Relaxed structures: C2/m BiS2(10-1) on P21/c Ba2TiO4(001)

2 cells of BiS2(10-1) on 2 of Ba2TiO4(001), with [010] along [010]; the film is strained by −4.1% and −4.9% in the plane and +3.8% along its normal. The learned potential PET-MAD placed the film on the substrate, for up to three pairs of terminations. DFT then relaxed up to 6 Å on each side of the interface, with the rest of the substrate held and the rest of the film rigid, and the same atoms of each slab alone.

The interface (32 Ba, 32 Bi, 64 O, 64 S and 16 Ti atoms), relaxed in r2SCAN+rVV10:
208
Lattice="0 7.6536 0 -12.191 0 0 0 0 57.6" pbc="T T F"
Ba -12.12 3.525 6.817
Ba -6.025 3.525 6.817
O -7.677 1.7 7.225
O -1.581 1.7 7.225
O -10.683 1.336 7.337
O -4.588 1.336 7.337
O -9.591 3.996 7.836
O -3.496 3.996 7.836
O -6.742 5.918 7.902
O -0.647 5.918 7.902
Ti -9.234 2.198 7.957
Ti -3.138 2.198 7.957
Ba -9.338 6.546 8.028
Ba -3.242 6.546 8.028
Ba -6.311 1.068 9.493
Ba -0.216 1.068 9.493
O -12.187 3.618 9.498
O -6.091 3.618 9.498
Ti -6.415 5.392 9.585
Ti -0.319 5.392 9.585
O -9.06 1.499 9.654
O -2.964 1.499 9.654
O -11.006 6.275 10.153
O -4.91 6.275 10.153
O -7.853 5.856 10.615
O -1.757 5.856 10.615
Ba -9.692 3.822 10.88
Ba -3.596 3.822 10.88
Ba -9.459 0.004 11.953
Ba -3.363 0.004 11.953
O -11.251 2.032 12.075
O -5.156 2.032 12.075
O -8.1 2.486 12.579
O -2.005 2.486 12.579
Ti -6.568 1.687 13.166
Ti -0.472 1.687 13.166
Ba -6.735 5.032 13.24
Ba -0.639 5.032 13.24
O -10.148 5.209 13.261
O -4.052 5.209 13.261
O -6.846 7.57 13.322
O -0.75 7.57 13.322
O -9.563 0.083 14.743
O -3.468 0.083 14.743
O -6.261 2.444 14.804
O -0.166 2.444 14.804
Ba -9.674 2.622 14.825
Ba -3.579 2.622 14.825
Ti -9.841 5.966 14.899
Ti -3.746 5.966 14.899
O -8.309 5.168 15.486
O -2.213 5.168 15.486
O -11.253 5.622 15.99
O -5.158 5.622 15.99
Ba -6.951 7.65 16.112
Ba -0.855 7.65 16.112
Ba -6.724 3.823 17.192
Ba -0.628 3.823 17.192
O -8.517 1.795 17.314
O -2.421 1.795 17.314
O -11.461 1.341 17.819
O -5.365 1.341 17.819
Ti -9.928 2.139 18.405
Ti -3.833 2.139 18.405
O -7.413 6.271 18.5
O -1.317 6.271 18.5
Ba -10.095 6.448 18.479
Ba -4 6.448 18.479
O -10.206 3.91 18.561
O -4.111 3.91 18.561
O -9.622 1.383 20.043
O -3.527 1.383 20.043
O -6.828 3.744 19.982
O -0.733 3.744 19.982
Ba -6.939 1.205 20.064
Ba -0.844 1.205 20.064
Ti -7.106 5.514 20.138
Ti -1.011 5.514 20.138
O -11.67 6.312 20.725
O -5.574 6.312 20.725
O -8.518 5.859 21.23
O -2.423 5.859 21.23
Ba -10.311 3.83 21.351
Ba -4.216 3.83 21.351
Ba -10.037 0.051 22.441
Ba -3.996 7.631 22.443
O -11.835 2.029 22.731
O -5.758 2.099 22.725
O -2.581 2.38 22.968
O -8.65 2.552 23.204
O -10.625 5.301 23.561
Ti -1.135 1.496 23.662
Ba -1.218 4.91 23.692
Ba -7.403 5.047 23.683
O -1.502 7.398 23.708
Ti -7.151 1.758 23.827
O -4.712 5.345 23.759
O -7.483 7.644 23.903
O -10.329 0.093 25.194
Ba -3.947 2.677 25.205
Ba -10.618 2.726 25.316
Ti -10.517 5.931 25.266
O -1.023 2.049 25.362
Ti -4.423 5.986 25.445
O -4.103 0.1 25.533
O -6.803 2.433 25.545
O -8.928 5.173 25.813
O -2.918 5.17 25.874
O -12.056 5.283 25.906
O -6 5.508 26.395
Ba -7.982 7.545 26.484
Ba -1.4 7.239 26.683
Bi -6.8 3.869 27.52
S -9.583 2.662 28.325
S -4.416 2.89 28.259
S -10.298 6.688 28.282
Bi -5.316 0.463 28.407
S -3.347 7.077 29.337
S -0.626 2.828 29.593
Bi -10.624 4.677 29.932
Bi -10.693 0.944 30.037
S -6.326 5.404 29.996
S -0.52 6.59 30.108
S -6.313 1.814 30.4
S -7.913 4.86 31.198
S -7.915 0.905 31.335
S -1.362 2.946 31.532
Bi -3.428 1.02 31.853
Bi -3.529 4.902 31.879
S -1.386 6.742 31.975
S -10.454 2.963 32.43
S -10.393 6.758 32.46
S -5.033 2.976 33.129
S -5.029 6.788 33.063
Bi -8.019 2.822 33.445
Bi -7.962 6.633 33.424
Bi -11.605 1.036 34.088
Bi -11.605 4.862 34.088
S -2.442 1.022 34.404
S -2.442 4.848 34.404
S -9.183 0.966 35.076
S -9.183 4.793 35.076
Bi -4.003 2.943 35.562
Bi -4.003 6.77 35.562
S -6.112 1.04 35.691
S -6.112 4.866 35.691
S -11.594 2.975 36.195
S -11.594 6.801 36.195
S -1.208 2.842 37.147
S -1.208 6.669 37.147
S -6.703 0.956 37.665
S -6.703 4.783 37.665
Bi -8.807 2.889 37.804
Bi -8.807 6.716 37.804
S -3.622 1.031 38.272
S -3.622 4.858 38.272
S -10.367 0.983 38.962
S -10.367 4.81 38.962
Bi -1.205 0.957 39.264
Bi -1.205 4.784 39.264
Bi -4.719 2.949 39.968
Bi -4.719 6.776 39.968
S -7.747 2.935 40.284
S -7.747 6.762 40.284
S -2.297 2.879 40.956
S -2.297 6.706 40.956
Bi -9.308 1.029 41.442
Bi -9.308 4.856 41.442
S -11.417 2.953 41.572
S -11.417 6.78 41.572
S -4.708 1.061 42.075
S -4.708 4.888 42.075
S -6.513 0.929 43.028
S -6.513 4.756 43.028
S -12.008 2.87 43.546
S -12.008 6.696 43.546
Bi -1.921 0.976 43.684
Bi -1.921 4.803 43.684
S -8.927 2.945 44.153
S -8.927 6.772 44.153
S -3.481 2.896 44.842
S -3.481 6.723 44.842
Bi -6.51 2.871 45.144
Bi -6.51 6.698 45.144
Bi -10.135 1.055 45.692
Bi -10.135 4.881 45.692
S -0.911 0.99 46.17
S -0.911 4.817 46.17
S -7.695 0.951 46.75
S -7.695 4.778 46.75
S -4.624 0.995 47.531
Bi -2.527 2.863 47.452
S -4.624 4.822 47.531
Bi -2.527 6.69 47.452
S -10.083 2.965 47.792
S -10.083 6.792 47.792
S -11.829 2.604 48.781
S -11.829 6.431 48.781
Bi -7.556 2.85 49.328
Bi -7.556 6.676 49.328
S -5.352 0.977 49.468
S -5.352 4.804 49.468
S -2.142 1.191 50.052
S -2.142 5.018 50.052
Bi -12.041 0.705 50.669
Bi -12.041 4.532 50.669
S -8.655 0.964 50.77
S -8.655 4.791 50.77

The strained slab of C2/m BiS2(10-1) alone (32 Bi and 64 S atoms), relaxed in r2SCAN+rVV10:
96
Lattice="0 7.6536 0 -12.191 0 0 0 0 38.4" pbc="T T F"
S -5.247 2.573 7.496
Bi -7.061 4.242 7.929
Bi -5.91 0.272 8.544
S -9.717 6.738 8.464
S -9.158 2.985 8.57
S -3.651 7.246 9.329
S -0.468 2.955 9.542
Bi -10.543 4.802 10.048
S -0.533 6.748 10.012
Bi -10.639 0.826 10.115
S -6.232 5.226 10.318
S -6.262 1.727 10.619
S -7.906 0.939 11.548
S -1.26 2.931 11.461
S -7.872 4.832 11.482
Bi -3.436 0.972 11.77
S -1.321 6.853 11.924
Bi -3.417 4.871 12.021
S -10.332 6.824 12.533
S -10.411 2.995 12.556
S -4.967 6.802 13.139
S -4.99 3.021 13.221
Bi -7.965 2.886 13.607
Bi -7.872 6.711 13.607
Bi -11.564 1.067 14.189
Bi -11.564 4.894 14.189
S -2.4 1.053 14.505
S -2.4 4.88 14.505
S -9.142 0.998 15.177
S -9.142 4.824 15.177
Bi -3.962 2.975 15.663
Bi -3.962 6.801 15.663
S -6.071 1.071 15.792
S -6.071 4.898 15.792
S -11.553 3.007 16.296
S -11.553 6.833 16.296
S -1.166 2.874 17.248
S -1.166 6.701 17.248
S -6.661 0.988 17.766
S -6.661 4.815 17.766
Bi -8.766 2.921 17.905
Bi -8.766 6.748 17.905
S -3.58 1.063 18.373
S -3.58 4.89 18.373
S -10.325 1.015 19.063
S -10.325 4.842 19.063
Bi -1.163 0.989 19.365
Bi -1.163 4.816 19.365
Bi -4.678 2.981 20.069
Bi -4.678 6.808 20.069
S -7.705 2.967 20.385
S -7.705 6.794 20.385
S -2.256 2.911 21.058
S -2.256 6.738 21.058
Bi -9.267 1.061 21.543
Bi -9.267 4.888 21.543
S -11.375 2.985 21.673
S -11.375 6.812 21.673
S -4.666 1.093 22.177
S -4.666 4.92 22.177
S -6.471 0.961 23.129
S -6.471 4.788 23.129
S -11.966 2.901 23.647
S -11.966 6.728 23.647
Bi -1.88 1.008 23.785
Bi -1.88 4.835 23.785
S -8.885 2.977 24.254
S -8.885 6.804 24.254
S -3.439 2.928 24.943
S -3.439 6.755 24.943
Bi -6.468 2.903 25.245
Bi -6.468 6.729 25.245
Bi -10.094 1.087 25.793
Bi -10.094 4.913 25.793
S -0.869 1.022 26.271
S -0.869 4.849 26.271
S -7.653 0.983 26.851
S -7.653 4.81 26.851
S -4.582 1.027 27.632
Bi -2.485 2.895 27.553
S -4.582 4.854 27.632
Bi -2.485 6.722 27.553
S -10.041 2.997 27.893
S -10.041 6.823 27.893
S -11.787 2.636 28.882
S -11.787 6.463 28.882
Bi -7.514 2.882 29.429
Bi -7.514 6.708 29.429
S -5.31 1.009 29.569
S -5.31 4.836 29.569
S -2.1 1.223 30.153
S -2.1 5.05 30.153
Bi -11.999 0.737 30.77
Bi -11.999 4.564 30.77
S -8.614 0.996 30.871
S -8.614 4.823 30.871
